Relaxed point defects in Hf4ZrC5 (I4/m)

Each is one defect in a periodic cell, named by the atoms that it adds and removes. Nearby atoms may have rearranged, and its site needn't be the most stable one. Unless it was free, the lattice is the bulk crystal's, which may come from another functional.

Y in place of one Hf atom (C40Hf31YZr8), relaxed in r2SCAN:
80
Lattice="-7.3598 7.3598 0 7.3598 0 9.3088 14.7197 14.7197 18.6176" pbc="T T T"
C -1.46 4.422 2.329
Hf -5.148 8.091 2.336
Hf 1.47 2.942 4.668
C 0.741 5.144 4.66
C -2.221 6.619 4.655
Hf -2.942 8.83 4.656
C -3.675 11.04 4.659
C 4.415 1.456 6.976
Zr 3.68 3.679 6.98
Hf 0.739 5.151 6.98
C 2.942 5.895 6.976
C -0.001 7.36 6.98
Hf 2.212 8.091 6.973
Hf -0.744 9.567 6.973
C -1.46 11.782 6.979
C 6.544 2.198 9.309
Hf 5.882 4.421 9.309
Hf 2.948 5.877 9.309
C 5.14 6.618 9.309
C 2.247 8.026 9.309
Hf 4.425 8.827 9.309
Y 1.472 10.3 9.309
C 0.717 12.574 9.309
Hf 8.095 5.157 11.644
Hf 5.151 6.621 11.638
C 7.356 7.365 11.641
C 4.422 8.818 11.638
Hf 6.621 9.57 11.638
Zr 3.685 11.042 11.643
C 5.906 11.784 11.641
C 2.94 13.261 11.638
Hf 2.208 15.457 11.638
C 8.818 2.938 11.718
Hf 8.83 10.302 13.95
Hf 10.302 5.889 13.965
Zr 7.359 7.359 13.962
C 9.581 8.096 13.958
C 6.614 9.58 13.957
Hf 5.889 11.778 13.961
C 8.101 12.503 13.957
C 5.139 13.978 13.963
Zr 7.359 14.719 13.965
Hf 4.418 16.19 13.962
C 8.818 10.298 16.209
Hf 12.51 6.621 16.288
C 11.781 8.818 16.289
Zr 11.045 11.042 16.283
Hf 8.095 12.517 16.282
C 10.299 13.261 16.289
C 7.356 14.725 16.285
Hf 9.568 15.457 16.289
Hf 6.621 16.93 16.289
C 5.906 19.144 16.285
Zr 14.713 7.372 18.618
C 13.981 9.586 18.618
C 11.116 11.064 18.618
Hf 13.261 11.784 18.618
Hf 10.304 13.257 18.618
C 12.499 13.979 18.618
Zr 14.718 14.713 18.618
C 9.576 15.463 18.618
Hf 11.766 16.184 18.618
Hf 8.83 17.662 18.618
C 11.037 18.395 18.618
C 8.106 19.857 18.618
C 16.178 10.299 20.939
Hf 15.458 12.511 20.946
Hf 12.51 13.982 20.947
C 14.719 14.719 20.947
Zr 11.04 18.399 20.946
C 11.775 16.175 20.95
Hf 13.975 16.927 20.954
C 10.302 20.615 20.951
Hf 17.662 13.249 23.271
C 16.941 15.456 23.278
C 13.974 16.94 23.278
C 11.044 18.4 23.267
Hf 13.248 19.138 23.274
Hf 19.87 13.982 25.597
C 16.178 17.658 25.605

Y in place of one Zr atom (C40Hf32YZr7), relaxed in r2SCAN:
80
Lattice="-7.3598 7.3598 0 7.3598 0 9.3088 14.7197 14.7197 18.6176" pbc="T T T"
Y 0 0 0
C -3.68 3.68 0
C -1.462 4.426 2.332
Hf -5.146 8.1 2.333
Hf 1.471 2.942 4.656
C 3.68 3.68 4.654
C 0.741 5.135 4.65
C -2.225 6.619 4.65
Hf -2.942 8.831 4.653
C 0 7.36 6.915
C 4.421 1.46 6.98
Zr 3.68 3.68 6.98
Hf 0.74 5.146 6.975
C 2.939 5.9 6.98
Hf 2.214 8.1 6.975
Hf -0.74 9.573 6.975
C -1.462 11.786 6.977
C 6.599 2.282 9.309
Hf 5.884 4.427 9.309
Hf 2.947 5.888 9.309
C 5.141 6.622 9.309
Zr 7.36 7.36 9.309
C 2.282 8.121 9.309
Hf 4.427 8.836 9.309
Hf 1.472 10.306 9.309
C 3.68 11.04 9.309
C 0.737 12.501 9.309
C 8.82 2.939 11.638
Hf 8.097 5.15 11.637
Hf 5.15 6.622 11.637
C 7.36 7.36 11.631
C 4.426 8.822 11.641
Hf 6.622 9.57 11.637
Zr 3.68 11.04 11.638
C 5.9 11.78 11.638
C 2.934 13.258 11.641
Hf 2.21 15.457 11.637
Hf 10.302 5.889 13.962
Zr 7.36 7.36 13.953
C 9.585 8.101 13.959
C 6.619 9.585 13.959
Hf 8.831 10.302 13.962
C 11.04 11.04 13.963
Hf 5.889 11.778 13.965
C 8.101 12.495 13.967
C 5.135 13.978 13.967
Zr 7.36 14.72 13.973
Hf 4.418 16.191 13.965
Hf 12.51 6.622 16.289
C 11.786 8.822 16.286
C 8.82 10.299 16.289
Zr 11.04 11.04 16.289
Hf 8.097 12.51 16.289
C 10.294 13.258 16.286
C 7.36 14.72 16.296
Hf 9.57 15.457 16.289
Hf 6.622 16.93 16.289
C 5.9 19.14 16.289
C 13.982 9.579 18.618
Hf 13.248 11.773 18.618
Hf 10.293 13.244 18.618
C 12.438 13.959 18.618
C 9.579 15.457 18.618
Hf 11.773 16.192 18.618
Hf 8.836 17.653 18.618
C 8.121 19.798 18.618
C 16.182 10.294 20.95
C 11.78 16.179 20.946
Zr 11.04 18.4 20.946
C 10.299 20.62 20.946
Hf 15.46 12.506 20.951
Hf 12.506 13.98 20.951
C 14.72 14.72 21.011
Hf 13.98 16.933 20.951
Hf 17.662 13.249 23.273
C 16.944 15.461 23.276
C 13.978 16.944 23.276
Hf 13.249 19.137 23.271
Hf 19.866 13.98 25.593
C 16.182 17.654 25.594

Y in place of one C atom (C39Hf32YZr8), relaxed in r2SCAN:
80
Lattice="-7.3598 7.3598 0 7.3598 0 9.3088 14.7197 14.7197 18.6176" pbc="T T T"
C -1.401 4.437 2.223
Hf -5.107 8.075 2.353
C -2.195 6.62 4.649
Hf 1.483 2.913 4.672
C 0.768 5.149 4.689
Zr 0.01 7.396 4.696
Hf -2.919 8.835 4.652
Zr 3.6 3.643 6.92
C 4.421 1.46 6.981
Hf 0.731 5.167 6.997
C 2.936 5.905 6.986
C 0.008 7.373 6.984
Hf 2.252 8.075 6.955
Hf -0.716 9.611 7.02
C -1.401 11.797 7.086
C 6.643 2.333 9.309
Hf 5.266 4.199 9.309
Hf 2.856 5.896 9.309
C 5.212 6.528 9.309
Zr 0.003 7.358 9.309
C 2.259 8.078 9.309
Hf 4.457 8.823 9.309
Hf 1.663 10.08 9.309
Y 0.099 12.328 9.309
C 8.837 2.978 11.608
Hf 5.2 6.601 11.604
C 7.394 7.328 11.612
C 4.444 8.813 11.636
Zr 3.707 11.046 11.634
Hf 2.224 15.445 11.642
Hf 6.611 9.599 11.679
C 5.915 11.781 11.653
C 2.969 13.267 11.66
Hf 8.21 5.185 11.927
Hf 8.843 10.273 13.946
Hf 5.888 11.784 13.946
C 8.128 12.509 13.929
Hf 10.371 5.904 14.007
C 9.599 8.114 13.983
C 6.636 9.587 13.965
C 3.708 11.046 13.977
C 5.165 13.98 13.968
Hf 4.441 16.194 13.965
Hf 8.21 12.545 16
Hf 6.611 16.959 16.247
Hf 12.56 6.601 16.323
C 11.804 8.813 16.291
C 8.837 10.338 16.319
Zr 11.067 11.046 16.293
C 10.329 13.267 16.266
C 7.394 14.688 16.314
Hf 9.584 15.445 16.285
C 5.915 19.141 16.274
C 13.956 9.607 18.618
C 11.077 11.025 18.618
Hf 13.258 11.8 18.618
Hf 10.439 13.269 18.618
C 12.497 13.983 18.618
Zr 7.375 15.008 18.618
C 9.588 15.475 18.618
Hf 11.729 16.117 18.618
Hf 8.745 17.686 18.618
C 10.779 18.322 18.618
C 8.08 19.884 18.618
Hf 15.451 12.527 20.93
C 14.727 14.732 20.942
C 11.781 16.179 20.946
Hf 14.004 16.971 20.907
C 10.296 20.625 20.941
C 16.172 10.305 20.963
Hf 12.54 14.006 20.965
Zr 10.96 18.363 21.007
Hf 17.731 13.264 23.228
Zr 14.73 14.756 23.23
C 16.959 15.474 23.252
C 13.995 16.947 23.27
C 11.068 18.405 23.258
Hf 13.248 19.144 23.29
Hf 19.9 14.006 25.579
C 16.172 17.665 25.581
